Relaxed surfaces of ScTe (Fm-3m)

Miller indices refer to the conventional cell with roughly a = 5.8 Å. A slab's termination, or an adsorbate's site, needn't be the most stable one. Unless it was free, the lattice is the bulk crystal's, which may come from another functional.

A (100) slab (5 Sc and 5 Te atoms), relaxed in r2SCAN+rVV10 with the first 2 atoms held:
10
Lattice="4.1436 0 0 0 4.1436 0 0 0 26.6197" pbc="T T F"
Sc 0 0 13.31
Te 2.072 2.072 13.31
Te 2.072 2.072 6.98
Sc 0 0 7.657
Sc 2.072 2.072 9.937
Te 0 0 10.456
Te 0 0 16.164
Sc 2.072 2.072 16.683
Sc 0 0 18.963
Te 2.072 2.072 19.64
